Relaxed structures from a DFT study of interstitial H at the 1/2⟨110⟩ 60° dislocation in Al (Fm-3m)

They can include metastable forms and reference structures, such as a clean host or a free molecule. Learned potentials proposed many of the starting structures, and made any amorphous part.

The defect in the dipole's cell (Al630H), relaxed in PBEsol with the first 417 atoms held:
631
Lattice="43.3893 0 -0.7098 1.2841 27.7781 0.7352 0 0 8.5178" pbc="T T T"
Al 42.283 10.453 -0.291
Al 39.009 12.646 -0.262
Al 24.313 5.518 -0.17
Al 40.767 8.048 -0.192
Al 37.442 10.248 -0.186
Al 36.067 0.99 -0.058
Al 37.671 3.33 -0.068
Al 29.294 5.449 -0.14
Al 34.268 5.519 -0.109
Al 39.254 5.678 -0.104
Al 26.018 7.792 -0.125
Al 30.944 7.769 -0.119
Al 21.109 7.94 -0.125
Al 35.867 7.873 -0.133
Al 32.569 10.109 -0.125
Al 22.811 10.21 -0.08
Al 41.154 1.187 -0.003
Al 42.734 3.523 -0.03
Al 2.209 8.272 0.344
Al 3.698 10.674 0.251
Al 0.896 5.864 0.652
Al 2.873 1.386 0.794
Al 4.491 3.717 0.83
Al 44.328 24.488 0.819
Al 40.845 26.63 0.753
Al 41.233 19.77 0.943
Al 42.745 22.14 0.854
Al 8.019 1.49 0.991
Al 42.991 15.171 1.014
Al 39.718 17.365 1.043
Al 18.273 1.177 1.109
Al 13.153 1.408 1.09
Al 9.747 3.768 1.118
Al 6.125 5.994 1.135
Al 41.42 12.756 1.096
Al 20.053 3.373 1.179
Al 14.944 3.61 1.175
Al 21.814 5.596 1.242
Al 43.195 8.152 1.166
Al 39.868 10.345 1.187
Al 36.594 12.546 1.214
Al 35.153 3.246 1.332
Al 26.805 5.466 1.262
Al 31.78 5.468 1.298
Al 36.758 5.592 1.316
Al 16.768 5.804 1.251
Al 41.759 5.77 1.322
Al 11.492 6.012 1.274
Al 28.48 7.762 1.299
Al 33.406 7.808 1.298
Al 23.559 7.853 1.292
Al 18.676 8.045 1.302
Al 38.322 7.954 1.264
Al 13.914 8.303 1.338
Al 25.244 10.131 1.331
Al 35.008 10.167 1.269
Al 38.609 1.086 1.392
Al 40.196 3.424 1.367
Al 9.278 8.399 1.398
Al 20.391 10.314 1.353
Al 15.6 10.571 1.396
Al 17.28 12.84 1.433
Al 10.841 10.766 1.463
Al 12.485 13.056 1.479
Al 18.94 15.113 1.468
Al 14.131 15.335 1.505
Al 9.285 15.421 1.545
Al 15.8 17.611 1.541
Al 2.543 26.828 1.519
Al 4.59 8.361 1.597
Al 6.091 10.733 1.584
Al 7.673 13.087 1.55
Al 4.438 15.35 1.617
Al 1.169 17.57 1.647
Al 6.042 17.709 1.586
Al 10.927 17.733 1.557
Al 2.744 19.945 1.594
Al 12.593 20.028 1.586
Al 7.667 20.05 1.58
Al 4.342 22.299 1.57
Al 14.298 22.302 1.631
Al 9.317 22.37 1.6
Al 5.97 24.639 1.578
Al 7.621 26.969 1.622
Al 2.851 12.971 1.67
Al 16.026 24.549 1.694
Al 10.992 24.67 1.651
Al 12.698 26.944 1.728
Al 1.298 10.569 1.763
Al 17.784 26.762 1.766
Al 1.9 3.621 2.147
Al 0.314 1.288 2.159
Al 3.465 5.945 2.217
Al 41.802 24.394 2.223
Al 43.389 26.731 2.198
Al 5.437 1.463 2.298
Al 43.678 19.864 2.326
Al 40.24 22.048 2.268
Al 7.12 3.751 2.441
Al 43.83 12.869 2.449
Al 42.132 17.473 2.403
Al 15.714 1.298 2.523
Al 10.59 1.477 2.476
Al 42.283 10.453 2.548
Al 40.58 15.061 2.495
Al 17.508 3.488 2.596
Al 12.357 3.721 2.583
Al 40.767 8.048 2.648
Al 39.009 12.646 2.577
Al 29.294 5.449 2.7
Al 24.312 5.518 2.669
Al 34.268 5.519 2.73
Al 19.304 5.694 2.663
Al 39.254 5.678 2.736
Al 14.176 5.92 2.684
Al 8.78 6.023 2.666
Al 26.018 7.792 2.714
Al 30.943 7.769 2.72
Al 21.109 7.94 2.714
Al 35.867 7.873 2.706
Al 16.274 8.166 2.736
Al 32.569 10.109 2.714
Al 37.442 10.248 2.653
Al 36.067 0.99 2.781
Al 41.154 1.187 2.837
Al 37.671 3.33 2.771
Al 42.734 3.523 2.809
Al 11.592 8.408 2.785
Al 22.811 10.21 2.76
Al 17.988 10.436 2.791
Al 13.221 10.698 2.846
Al 19.672 12.708 2.832
Al 6.946 8.365 2.88
Al 8.466 10.761 2.934
Al 14.886 12.964 2.875
Al 10.078 13.096 2.929
Al 16.541 15.235 2.907
Al 11.711 15.399 2.942
Al 5.264 13.044 3.023
Al 6.861 15.402 2.995
Al 3.602 17.651 3.031
Al 8.484 17.739 2.988
Al 13.367 17.689 2.969
Al 5.204 20.01 3.003
Al 15.051 19.967 3.008
Al 10.131 20.057 3.002
Al 1.852 22.226 2.984
Al 6.83 22.35 3.002
Al 11.806 22.353 3.037
Al 3.457 24.572 2.968
Al 8.481 24.676 3.034
Al 5.082 26.911 2.983
Al 3.698 10.674 3.091
Al 2.017 15.271 3.087
Al 16.796 22.224 3.058
Al 13.506 24.626 3.097
Al 10.161 26.978 3.105
Al 2.209 8.272 3.184
Al 15.237 26.868 3.173
Al 0.896 5.864 3.491
Al 2.873 1.386 3.633
Al 40.845 26.63 3.592
Al 4.491 3.717 3.669
Al 42.745 22.14 3.694
Al 44.328 24.488 3.658
Al 8.019 1.49 3.83
Al 41.233 19.77 3.782
Al 18.273 1.177 3.948
Al 13.153 1.408 3.929
Al 41.42 12.756 3.935
Al 42.991 15.171 3.853
Al 39.718 17.365 3.882
Al 20.053 3.373 4.018
Al 14.944 3.61 4.014
Al 9.747 3.768 3.958
Al 6.125 5.994 3.974
Al 43.195 8.152 4.005
Al 39.868 10.345 4.027
Al 26.805 5.466 4.102
Al 31.78 5.468 4.137
Al 21.814 5.596 4.082
Al 16.768 5.804 4.09
Al 11.492 6.012 4.114
Al 28.48 7.762 4.138
Al 33.406 7.808 4.137
Al 23.559 7.853 4.131
Al 18.676 8.045 4.142
Al 38.322 7.954 4.104
Al 35.008 10.167 4.108
Al 36.594 12.546 4.053
Al 38.609 1.086 4.231
Al 35.153 3.246 4.171
Al 40.196 3.424 4.206
Al 36.758 5.592 4.155
Al 41.759 5.77 4.161
Al 13.914 8.303 4.177
Al 9.278 8.399 4.238
Al 25.244 10.131 4.17
Al 20.391 10.314 4.192
Al 15.6 10.571 4.235
Al 10.841 10.766 4.302
Al 17.28 12.84 4.272
Al 12.485 13.056 4.318
Al 18.94 15.113 4.308
Al 14.131 15.335 4.344
Al 4.59 8.361 4.436
Al 6.091 10.733 4.423
Al 7.673 13.087 4.389
Al 9.285 15.421 4.384
Al 15.8 17.611 4.38
Al 6.042 17.709 4.425
Al 10.927 17.733 4.397
Al 2.744 19.945 4.433
Al 12.593 20.028 4.425
Al 7.667 20.05 4.419
Al 4.342 22.299 4.409
Al 9.317 22.37 4.44
Al 5.97 24.639 4.417
Al 2.543 26.828 4.358
Al 2.851 12.971 4.509
Al 4.438 15.35 4.456
Al 1.169 17.57 4.487
Al 14.298 22.302 4.47
Al 16.026 24.549 4.533
Al 10.992 24.67 4.49
Al 7.621 26.969 4.461
Al 1.298 10.569 4.602
Al 17.784 26.762 4.605
Al 12.698 26.944 4.567
Al 0.314 1.288 4.998
Al 1.9 3.621 4.986
Al 43.389 26.731 5.037
Al 5.437 1.463 5.137
Al 3.465 5.945 5.056
Al 40.24 22.048 5.107
Al 41.802 24.394 5.062
Al 42.132 17.473 5.243
Al 43.678 19.864 5.165
Al 10.59 1.477 5.316
Al 7.12 3.751 5.281
Al 43.83 12.869 5.289
Al 40.58 15.061 5.334
Al 15.714 1.298 5.362
Al 17.508 3.488 5.436
Al 12.357 3.721 5.422
Al 42.283 10.453 5.387
Al 39.009 12.646 5.417
Al 29.294 5.449 5.539
Al 24.312 5.518 5.508
Al 19.304 5.694 5.502
Al 14.176 5.92 5.523
Al 8.78 6.023 5.506
Al 35.867 7.873 5.545
Al 40.767 8.048 5.487
Al 37.442 10.248 5.493
Al 36.067 0.99 5.62
Al 37.671 3.33 5.61
Al 42.734 3.523 5.648
Al 34.268 5.519 5.57
Al 39.254 5.678 5.575
Al 26.018 7.792 5.553
Al 30.944 7.769 5.56
Al 21.109 7.94 5.553
Al 16.274 8.166 5.576
Al 11.592 8.408 5.624
Al 32.569 10.109 5.554
Al 22.811 10.21 5.599
Al 17.988 10.436 5.63
Al 41.154 1.187 5.676
Al 6.946 8.365 5.72
Al 13.221 10.698 5.685
Al 19.672 12.708 5.671
Al 14.886 12.964 5.714
Al 16.541 15.235 5.746
Al 8.466 10.761 5.773
Al 10.078 13.096 5.768
Al 6.861 15.402 5.835
Al 11.711 15.399 5.781
Al 8.484 17.739 5.827
Al 13.367 17.689 5.809
Al 5.204 20.01 5.842
Al 15.051 19.967 5.847
Al 10.131 20.057 5.841
Al 1.852 22.226 5.823
Al 6.83 22.35 5.841
Al 3.457 24.572 5.807
Al 5.082 26.911 5.823
Al 3.698 10.674 5.93
Al 5.264 13.044 5.863
Al 2.017 15.271 5.926
Al 3.602 17.651 5.871
Al 16.796 22.224 5.897
Al 11.806 22.353 5.877
Al 13.506 24.626 5.936
Al 8.481 24.676 5.873
Al 10.161 26.978 5.945
Al 2.209 8.272 6.023
Al 15.237 26.868 6.012
Al 0.896 5.864 6.33
Al 40.845 26.63 6.432
Al 2.873 1.386 6.472
Al 4.491 3.717 6.508
Al 42.745 22.14 6.533
Al 44.328 24.488 6.497
Al 41.233 19.77 6.622
Al 8.019 1.49 6.669
Al 42.991 15.171 6.692
Al 39.718 17.365 6.722
Al 18.273 1.177 6.787
Al 13.153 1.408 6.769
Al 9.747 3.768 6.797
Al 6.125 5.994 6.814
Al 43.195 8.152 6.845
Al 41.42 12.756 6.775
Al 20.053 3.373 6.858
Al 14.944 3.61 6.853
Al 26.805 5.466 6.941
Al 21.814 5.596 6.921
Al 16.768 5.804 6.929
Al 38.322 7.954 6.943
Al 35.008 10.167 6.948
Al 39.868 10.345 6.866
Al 36.594 12.546 6.893
Al 35.153 3.246 7.01
Al 40.196 3.424 7.046
Al 31.78 5.468 6.976
Al 36.758 5.592 6.995
Al 41.759 5.77 7
Al 11.493 6.012 6.953
Al 28.48 7.762 6.977
Al 33.406 7.808 6.976
Al 23.559 7.853 6.971
Al 18.676 8.045 6.981
Al 13.914 8.303 7.016
Al 25.244 10.131 7.01
Al 20.391 10.314 7.032
Al 38.609 1.086 7.071
Al 9.278 8.399 7.077
Al 15.6 10.571 7.074
Al 10.841 10.766 7.142
Al 17.28 12.84 7.112
Al 18.94 15.113 7.147
Al 7.673 13.087 7.228
Al 12.485 13.056 7.157
Al 14.131 15.335 7.183
Al 9.285 15.421 7.223
Al 15.8 17.611 7.219
Al 10.927 17.733 7.236
Al 4.342 22.299 7.248
Al 2.543 26.828 7.197
Al 4.59 8.361 7.275
Al 6.091 10.733 7.262
Al 2.851 12.971 7.348
Al 4.438 15.35 7.295
Al 1.169 17.57 7.326
Al 6.042 17.709 7.265
Al 2.744 19.945 7.273
Al 12.593 20.028 7.264
Al 7.667 20.05 7.258
Al 14.298 22.302 7.31
Al 9.317 22.37 7.279
Al 5.97 24.639 7.256
Al 10.992 24.67 7.33
Al 7.621 26.969 7.301
Al 1.298 10.569 7.442
Al 16.026 24.549 7.372
Al 17.784 26.762 7.445
Al 12.698 26.944 7.406
Al 0.314 1.288 7.838
Al 1.9 3.621 7.826
Al 3.465 5.945 7.895
Al 40.24 22.048 7.947
Al 41.802 24.394 7.901
Al 43.389 26.731 7.876
Al 5.437 1.463 7.977
Al 43.678 19.864 8.005
Al 7.12 3.751 8.12
Al 43.83 12.869 8.128
Al 42.132 17.473 8.082
Al 15.714 1.298 8.202
Al 10.59 1.477 8.155
Al 40.58 15.061 8.174
Al 17.508 3.488 8.275
Al 12.357 3.721 8.262
Al 19.304 5.694 8.341
Al 8.78 6.023 8.345
Al 14.176 5.92 8.362
Al 16.274 8.166 8.415
Al 11.592 8.408 8.464
Al 17.988 10.436 8.47
Al 13.221 10.698 8.524
Al 19.672 12.708 8.511
Al 6.946 8.365 8.559
Al 8.466 10.761 8.613
Al 14.886 12.964 8.553
Al 10.078 13.096 8.607
Al 16.541 15.235 8.586
Al 11.711 15.399 8.621
Al 13.367 17.689 8.648
Al 3.457 24.572 8.647
Al 5.264 13.044 8.702
Al 6.861 15.402 8.674
Al 3.602 17.651 8.71
Al 8.484 17.739 8.667
Al 5.204 20.01 8.681
Al 15.051 19.967 8.687
Al 10.131 20.057 8.68
Al 1.852 22.226 8.663
Al 16.796 22.224 8.737
Al 6.83 22.35 8.681
Al 11.806 22.353 8.716
Al 8.481 24.676 8.713
Al 5.082 26.911 8.662
Al 2.017 15.271 8.766
Al 13.506 24.626 8.776
Al 10.161 26.978 8.784
Al 15.237 26.868 8.852
Al 25.916 0.869 -0.258
Al 20.827 1.061 -0.304
Al 30.99 0.851 -0.15
Al 27.619 3.146 -0.185
Al 22.586 3.271 -0.232
Al 34.175 12.469 -0.157
Al 32.639 3.181 -0.115
Al 27.684 10.084 -0.096
Al 29.326 12.392 -0.085
Al 30.94 14.725 -0.091
Al 24.479 12.484 -0.045
Al 26.125 14.761 -0.021
Al 27.148 21.796 0.174
Al 23.66 24.214 0.291
Al 32.523 21.833 0.375
Al 28.874 24.049 0.364
Al 25.458 26.409 0.377
Al 30.6 26.324 0.498
Al 34.135 24.108 0.655
Al 35.743 26.437 0.675
Al 37.725 21.954 0.815
Al 39.271 24.297 0.783
Al 23.375 0.953 1.131
Al 38.171 14.95 1.14
Al 36.399 19.547 1.103
Al 28.45 0.836 1.207
Al 25.107 3.191 1.207
Al 34.914 17.143 1.2
Al 33.528 0.91 1.322
Al 30.128 3.142 1.271
Al 30.127 10.077 1.311
Al 31.752 12.413 1.303
Al 33.349 14.775 1.271
Al 26.9 12.417 1.356
Al 22.069 12.585 1.393
Al 28.534 14.716 1.368
Al 23.723 14.856 1.424
Al 30.143 17.057 1.356
Al 31.659 19.449 1.404
Al 25.386 17.118 1.451
Al 20.623 17.385 1.508
Al 27.017 19.402 1.507
Al 22.336 19.656 1.562
Al 17.501 19.88 1.586
Al 29.847 21.794 1.641
Al 24.438 21.903 1.616
Al 19.299 22.127 1.638
Al 26.259 24.089 1.722
Al 21.096 24.337 1.705
Al 28.025 26.332 1.839
Al 22.893 26.528 1.779
Al 31.503 24.06 1.913
Al 33.178 26.359 2.022
Al 35.182 21.873 2.112
Al 38.302 26.533 2.143
Al 36.724 24.203 2.161
Al 38.804 19.665 2.42
Al 20.827 1.061 2.535
Al 37.312 17.25 2.534
Al 25.916 0.871 2.582
Al 22.586 3.272 2.608
Al 35.761 14.848 2.627
Al 30.989 0.85 2.689
Al 27.619 3.147 2.655
Al 32.638 3.18 2.725
Al 27.684 10.084 2.742
Al 34.174 12.468 2.682
Al 30.941 14.725 2.742
Al 32.519 17.083 2.706
Al 34.024 19.448 2.677
Al 29.326 12.392 2.753
Al 24.479 12.484 2.794
Al 26.125 14.759 2.818
Al 27.768 17.045 2.829
Al 21.331 14.982 2.866
Al 23.01 17.252 2.903
Al 18.219 17.506 2.947
Al 29.329 19.419 2.891
Al 24.697 19.519 2.96
Al 19.933 19.775 2.997
Al 27.116 21.793 3.03
Al 21.826 22.019 3.045
Al 23.66 24.217 3.123
Al 18.555 24.449 3.121
Al 32.567 21.824 3.194
Al 28.862 24.028 3.213
Al 25.458 26.412 3.213
Al 20.335 26.647 3.192
Al 30.593 26.319 3.335
Al 34.146 24.114 3.491
Al 35.745 26.439 3.513
Al 39.27 24.296 3.623
Al 37.723 21.955 3.656
Al 36.399 19.551 3.944
Al 28.45 0.832 4.047
Al 23.375 0.952 3.971
Al 25.107 3.191 4.047
Al 38.17 14.95 3.98
Al 34.91 17.147 4.042
Al 30.127 3.142 4.11
Al 31.752 12.414 4.141
Al 33.349 14.773 4.111
Al 33.531 0.913 4.162
Al 30.128 10.077 4.151
Al 26.899 12.415 4.196
Al 22.069 12.585 4.232
Al 28.532 14.712 4.204
Al 30.145 17.034 4.19
Al 31.664 19.448 4.236
Al 23.723 14.856 4.263
Al 25.387 17.118 4.291
Al 20.623 17.386 4.348
Al 27.019 19.391 4.342
Al 22.337 19.657 4.401
Al 17.501 19.88 4.425
Al 29.983 21.793 4.416
Al 24.372 21.905 4.448
Al 19.301 22.127 4.477
Al 21.096 24.337 4.543
Al 26.245 24.102 4.554
Al 22.892 26.528 4.619
Al 31.533 24.081 4.75
Al 28.023 26.327 4.677
Al 33.186 26.367 4.86
Al 35.168 21.876 4.953
Al 36.723 24.202 5
Al 38.3 26.532 4.982
Al 38.804 19.665 5.26
Al 25.916 0.868 5.42
Al 20.826 1.06 5.375
Al 22.585 3.271 5.447
Al 37.311 17.252 5.373
Al 30.988 0.85 5.528
Al 27.619 3.146 5.494
Al 34.175 12.467 5.521
Al 35.76 14.848 5.466
Al 32.515 17.085 5.547
Al 34.013 19.461 5.522
Al 32.637 3.18 5.564
Al 27.684 10.085 5.582
Al 29.326 12.395 5.593
Al 24.478 12.482 5.633
Al 30.94 14.725 5.585
Al 26.123 14.756 5.658
Al 21.332 14.982 5.706
Al 27.765 17.024 5.67
Al 23.01 17.253 5.742
Al 29.343 19.338 5.708
Al 18.219 17.506 5.787
Al 24.699 19.525 5.799
Al 19.935 19.776 5.837
H 28.903 21.196 5.804
Al 26.903 21.791 5.867
Al 21.827 22.021 5.89
Al 32.513 21.83 6.045
Al 28.852 24.024 6.044
Al 23.653 24.219 5.966
Al 18.556 24.448 5.961
Al 20.334 26.647 6.032
Al 25.457 26.41 6.054
Al 30.589 26.313 6.172
Al 34.143 24.109 6.329
Al 35.746 26.437 6.352
Al 37.721 21.955 6.495
Al 39.269 24.296 6.462
Al 23.375 0.951 6.81
Al 38.171 14.95 6.818
Al 36.396 19.552 6.783
Al 28.45 0.831 6.885
Al 30.128 3.142 6.949
Al 25.106 3.191 6.885
Al 34.911 17.147 6.879
Al 33.532 0.913 7.001
Al 30.127 10.077 6.99
Al 26.899 12.416 7.035
Al 31.751 12.414 6.982
Al 28.532 14.711 7.048
Al 33.348 14.774 6.951
Al 30.144 17.032 7.042
Al 22.069 12.586 7.071
Al 23.724 14.856 7.103
Al 25.388 17.121 7.129
Al 31.652 19.448 7.077
Al 20.623 17.386 7.187
Al 27.024 19.39 7.186
Al 22.338 19.657 7.242
Al 17.5 19.88 7.265
Al 24.377 21.905 7.308
Al 19.3 22.127 7.317
Al 29.943 21.824 7.377
Al 26.241 24.094 7.408
Al 21.096 24.337 7.384
Al 28.021 26.328 7.515
Al 22.893 26.527 7.459
Al 31.542 24.092 7.586
Al 33.19 26.368 7.7
Al 35.161 21.876 7.79
Al 36.717 24.201 7.841
Al 38.298 26.531 7.822
Al 38.804 19.664 8.099
Al 37.311 17.251 8.212
Al 35.761 14.848 8.305
Al 32.518 17.085 8.386
Al 34.013 19.457 8.36
Al 21.331 14.982 8.546
Al 27.769 17.046 8.512
Al 23.011 17.252 8.581
Al 18.219 17.506 8.626
Al 29.327 19.427 8.559
Al 24.701 19.521 8.637
Al 19.932 19.775 8.676
Al 21.824 22.019 8.734
Al 18.555 24.449 8.8
Al 20.336 26.647 8.871
